Relaxed crystal structures

V3Te4 (C2/m), no spin, relaxed in r2SCAN+rVV10:
{"group": "I2/m", "cell": {"a": 6.567, "b": 3.54, "c": 12.849, "beta": 92.34}, "sites": [["V", "2a", 0, 0, 0], ["V", "4i", 0.9286, 0, 0.2566], ["Te", "4i", 0.3349, 0, 0.3593], ["Te", "4i", 0.3403, 0, 0.8976]]}

V3Te4 (C2/m), relaxed in PBEsol:
{"group": "I2/m", "cell": {"a": 6.549, "b": 3.56, "c": 12.643, "beta": 92.09}, "sites": [["V", "2a", 0, 0, 0], ["V", "4i", 0.9344, 0, 0.2548], ["Te", "4i", 0.3316, 0, 0.3577], ["Te", "4i", 0.3441, 0, 0.8964]]}

RhZr3Te3 (P63/m), relaxed in r2SCAN+rVV10:
{"group": "P6_3/m", "cell": {"a": 11.054, "c": 3.851}, "sites": [["Zr", "6h", 0.5027, 0.1488, 0.25], ["Rh", "2c", "1/3", "2/3", 0.25], ["Te", "6h", 0.3444, 0.301, 0.25]]}

Zr3IrTe3 (P63/m), relaxed in r2SCAN+rVV10:
{"group": "P6_3/m", "cell": {"a": 11.24, "c": 3.781}, "sites": [["Zr", "6h", 0.5031, 0.151, 0.25], ["Ir", "2c", "1/3", "2/3", 0.25], ["Te", "6h", 0.3486, 0.3051, 0.25]]}
